Relaxed structures: Fm-3m HfN(100) on I4/mmm Ba2ZrO4(001)

9 cells of HfN(100) on 5 of Ba2ZrO4(001), with [01-1] along [2-10]; the film is strained by −2.4% and −2.4% in the plane and +0.9% along its normal. The learned potential PET-MAD placed the film on the substrate, for up to three pairs of terminations. DFT then relaxed up to 6 Å on each side of the interface, with the rest of the substrate held and the rest of the film rigid, and the same atoms of each slab alone.

The interface (30 Ba, 54 Hf, 54 N, 60 O and 15 Zr atoms), relaxed in r2SCAN+rVV10:
213
Lattice="4.1816 8.3632 0 -8.3632 4.1816 0 0 0 46.08" pbc="T T F"
O -4.193 4.186 6.971
O -0.012 4.186 6.971
O -4.193 8.367 6.971
O -0.012 8.367 6.971
O 4.17 8.367 6.971
Ba -2.087 2.093 7.089
Ba -6.269 6.275 7.089
Ba -2.087 6.275 7.089
Ba 2.094 6.275 7.089
Ba -2.087 10.457 7.089
Zr -0.003 0.002 9.035
O -4.188 2.093 9.04
O -0.007 2.093 9.04
O -6.277 4.179 9.038
Zr -4.185 4.184 9.035
O -2.095 4.179 9.038
Zr -0.003 4.184 9.035
O 2.086 4.179 9.038
O -4.188 6.275 9.04
O -0.007 6.275 9.04
Zr -4.185 8.366 9.035
O -2.095 8.36 9.038
Zr -0.003 8.366 9.035
O 2.086 8.36 9.038
O -4.188 10.457 9.04
Ba -2.094 2.091 11.043
Ba -6.276 6.273 11.043
Ba -2.094 6.273 11.043
Ba 2.088 6.273 11.043
Ba -2.094 10.454 11.043
O -0.005 0.008 11.185
O -4.187 4.19 11.185
O -0.005 4.19 11.185
O -4.187 8.371 11.185
O -0.005 8.371 11.185
O -2.091 2.091 13.648
O -6.272 6.272 13.648
O -2.091 6.272 13.648
O 2.091 6.272 13.648
O -2.091 10.454 13.648
Ba 0 0 13.784
Ba -4.182 4.182 13.784
Ba 0 4.182 13.784
Ba -4.182 8.363 13.784
Ba 0 8.363 13.784
O -4.182 2.091 15.767
Zr -2.091 2.091 15.767
O 0 2.091 15.767
O -6.272 4.182 15.767
O -2.091 4.182 15.767
O 2.091 4.182 15.767
Zr -6.272 6.272 15.767
O -4.182 6.272 15.767
Zr -2.091 6.272 15.767
O 0 6.272 15.767
Zr 2.091 6.272 15.767
O -2.091 8.363 15.767
O 2.091 8.363 15.767
O -4.182 10.454 15.767
Zr -2.091 10.454 15.767
Ba 0 0 17.749
Ba -4.182 4.182 17.749
Ba 0 4.182 17.749
Ba -4.182 8.363 17.749
Ba 0 8.363 17.749
O -2.091 2.091 17.885
O -6.272 6.272 17.885
O -2.091 6.272 17.885
O 2.091 6.272 17.885
O -2.091 10.454 17.885
O -0.153 0.078 20.346
O -4.153 8.374 20.314
O -4.02 4.097 20.356
Ba -2.09 2.088 20.526
O -0.085 4.311 20.467
Ba -6.242 6.261 20.513
Ba -2.138 6.262 20.491
Ba 2.153 6.311 20.495
O 0.058 8.261 20.478
Ba -2.084 10.455 20.515
O -6.263 4.177 22.288
O 2.091 4.216 22.411
O -4.162 6.256 22.392
O -4.166 10.474 22.434
Zr 0.014 0.029 22.5
O 0.014 2.161 22.518
Zr -4.153 4.157 22.522
Zr 0.024 4.222 22.469
Zr -0.005 8.333 22.501
Zr -4.171 8.366 22.458
O -2.07 8.352 22.467
O 0.021 10.398 22.56
O -2.037 4.175 22.742
O 2.063 8.362 22.669
O 0.005 6.274 22.809
O -4.393 4.161 24.498
O -8.248 4.298 24.492
Ba -6.256 6.188 24.513
Ba 2.295 6.158 24.507
Ba -2.286 6.412 24.526
O -4.193 8.314 24.474
Ba -2.057 10.582 24.527
Ba -2.038 2.016 24.598
O -0.37 8.431 25.033
O 0.589 4.16 25.097
Hf 0.768 4.185 27.101
Hf -0.486 8.402 27.051
N -1.252 3.487 27.512
N -4.038 4.928 27.525
N -6.815 6.311 27.465
N 0.15 6.306 27.518
N -2.587 7.682 27.457
N -5.484 9.091 27.482
N 1.547 9.101 27.469
N -1.249 10.453 27.472
N -4.011 11.844 27.523
Hf -0.515 1.365 27.736
Hf -3.365 2.858 27.738
Hf -4.714 7.019 27.717
Hf -3.356 9.756 27.727
Hf -6.112 4.206 27.764
Hf -1.958 5.588 27.759
Hf 2.265 7.004 27.757
N -0.545 1.417 29.832
N -3.333 2.811 29.831
N -6.122 4.204 29.847
N 0.835 4.225 29.786
N -1.921 5.603 29.831
N -4.721 6.995 29.819
N 2.224 6.987 29.83
N -0.536 8.368 29.788
N -3.338 9.779 29.821
Hf -1.213 3.513 29.89
Hf -4.015 4.916 29.906
Hf 0.151 6.3 29.87
Hf -6.831 6.351 29.904
Hf -2.591 7.702 29.887
Hf -5.469 9.072 29.885
Hf 1.511 9.076 29.889
Hf -1.228 10.419 29.906
Hf -4.044 11.857 29.905
Hf -1.938 5.601 32.046
Hf -4.741 6.998 32.048
Hf 2.241 6.991 32.044
Hf -0.536 1.427 32.056
Hf -3.341 2.8 32.059
Hf -6.12 4.206 32.067
Hf 0.851 4.192 32.113
Hf -0.547 8.4 32.114
Hf -3.319 9.776 32.052
N -1.249 3.514 32.172
N -4.026 4.902 32.193
N -6.816 6.288 32.174
N 0.152 6.295 32.157
N -2.642 7.682 32.17
N -5.418 9.091 32.171
N 1.555 9.078 32.17
N -1.244 10.486 32.173
N -4.035 11.872 32.191
N -0.546 1.417 34.386
N -3.333 2.811 34.386
Hf -1.243 3.508 34.386
N -6.121 4.205 34.386
N 0.848 4.205 34.386
Hf -4.03 4.902 34.386
N -1.94 5.598 34.386
Hf -6.818 6.295 34.386
Hf 0.151 6.295 34.386
N -4.727 6.992 34.386
N 2.242 6.992 34.386
Hf -2.636 7.689 34.386
N -0.546 8.386 34.386
Hf -5.424 9.083 34.386
Hf 1.545 9.083 34.386
N -3.333 9.78 34.386
Hf -1.243 10.477 34.386
Hf -4.03 11.871 34.386
Hf -0.546 1.416 36.656
Hf -3.334 2.81 36.656
N -1.242 3.506 36.665
Hf -6.122 4.204 36.656
Hf 0.848 4.204 36.656
N -4.029 4.9 36.665
Hf -1.94 5.598 36.656
N -6.817 6.294 36.665
N 0.152 6.294 36.665
Hf -4.728 6.991 36.656
Hf 2.242 6.991 36.656
N -2.635 7.688 36.665
Hf -0.546 8.385 36.656
N -5.423 9.082 36.665
N 1.546 9.082 36.665
Hf -3.334 9.779 36.656
N -1.242 10.476 36.665
N -4.029 11.87 36.665
Hf -1.241 3.508 38.831
Hf -4.028 4.902 38.831
Hf -6.816 6.295 38.831
Hf 0.153 6.295 38.831
Hf -2.635 7.689 38.831
Hf -5.422 9.083 38.831
Hf 1.547 9.083 38.831
Hf -1.241 10.477 38.831
Hf -4.028 11.871 38.831
N -0.544 1.416 39.058
N -3.331 2.81 39.058
N -6.119 4.204 39.058
N 0.85 4.204 39.058
N -1.938 5.598 39.058
N -4.725 6.992 39.058
N 2.244 6.992 39.058
N -0.544 8.385 39.058
N -3.331 9.779 39.058

The strained slab of Fm-3m HfN(100) alone (54 Hf and 54 N atoms), relaxed in r2SCAN+rVV10:
108
Lattice="4.1816 8.3632 0 -8.3632 4.1816 0 0 0 25.6" pbc="T T F"
N -1.229 3.516 7.046
N -4.017 4.91 7.046
N -6.805 6.304 7.046
N 0.164 6.304 7.046
N -2.623 7.698 7.046
N -5.411 9.092 7.046
N 1.558 9.092 7.046
N -1.229 10.486 7.046
N -4.017 11.88 7.046
Hf -0.533 1.426 7.255
Hf -3.32 2.82 7.255
Hf -6.108 4.213 7.255
Hf 0.861 4.213 7.255
Hf -1.927 5.607 7.255
Hf -4.714 7.001 7.255
Hf 2.255 7.001 7.255
Hf -0.533 8.395 7.255
Hf -3.32 9.789 7.255
N -0.532 1.426 9.361
N -3.32 2.82 9.361
N -6.108 4.214 9.361
N 0.861 4.214 9.361
N -1.926 5.608 9.361
N -4.714 7.001 9.361
N 2.255 7.001 9.361
N -0.532 8.395 9.361
N -3.32 9.789 9.361
Hf -1.229 3.517 9.459
Hf -4.017 4.91 9.459
Hf -6.805 6.304 9.459
Hf 0.165 6.304 9.459
Hf -2.623 7.698 9.459
Hf -5.411 9.092 9.459
Hf 1.558 9.092 9.459
Hf -1.229 10.486 9.459
Hf -4.017 11.88 9.459
Hf -0.532 1.426 11.596
Hf -3.32 2.82 11.596
Hf -6.108 4.214 11.596
Hf 0.862 4.214 11.596
Hf -1.926 5.608 11.596
Hf -4.714 7.002 11.596
Hf 2.256 7.002 11.596
Hf -0.532 8.395 11.596
Hf -3.32 9.789 11.596
N -1.229 3.517 11.737
N -4.017 4.911 11.737
N -6.805 6.305 11.737
N 0.165 6.305 11.737
N -2.623 7.699 11.737
N -5.41 9.092 11.737
N 1.559 9.092 11.737
N -1.229 10.486 11.737
N -4.017 11.88 11.737
N -0.532 1.426 13.933
N -3.32 2.82 13.933
Hf -1.229 3.517 13.933
N -6.107 4.214 13.933
N 0.862 4.214 13.933
Hf -4.017 4.911 13.933
N -1.926 5.608 13.933
Hf -6.804 6.305 13.933
Hf 0.165 6.305 13.933
N -4.713 7.002 13.933
N 2.256 7.002 13.933
Hf -2.623 7.699 13.933
N -0.532 8.396 13.933
Hf -5.41 9.092 13.933
Hf 1.559 9.092 13.933
N -3.32 9.789 13.933
Hf -1.229 10.486 13.933
Hf -4.017 11.88 13.933
Hf -0.532 1.425 16.203
Hf -3.32 2.819 16.203
N -1.228 3.516 16.212
Hf -6.108 4.213 16.203
Hf 0.862 4.213 16.203
N -4.016 4.91 16.212
Hf -1.926 5.607 16.203
N -6.803 6.303 16.212
N 0.166 6.303 16.212
Hf -4.714 7.001 16.203
Hf 2.255 7.001 16.203
N -2.622 7.697 16.212
Hf -0.532 8.395 16.203
N -5.41 9.091 16.212
N 1.56 9.091 16.212
Hf -3.32 9.788 16.203
N -1.228 10.485 16.212
N -4.016 11.879 16.212
Hf -1.227 3.517 18.378
Hf -4.015 4.911 18.378
Hf -6.802 6.305 18.378
Hf 0.167 6.305 18.378
Hf -2.621 7.698 18.378
Hf -5.409 9.092 18.378
Hf 1.561 9.092 18.378
Hf -1.227 10.486 18.378
Hf -4.015 11.88 18.378
N -0.53 1.425 18.605
N -3.318 2.819 18.605
N -6.105 4.213 18.605
N 0.864 4.213 18.605
N -1.924 5.607 18.605
N -4.711 7.001 18.605
N 2.258 7.001 18.605
N -0.53 8.395 18.605
N -3.318 9.789 18.605
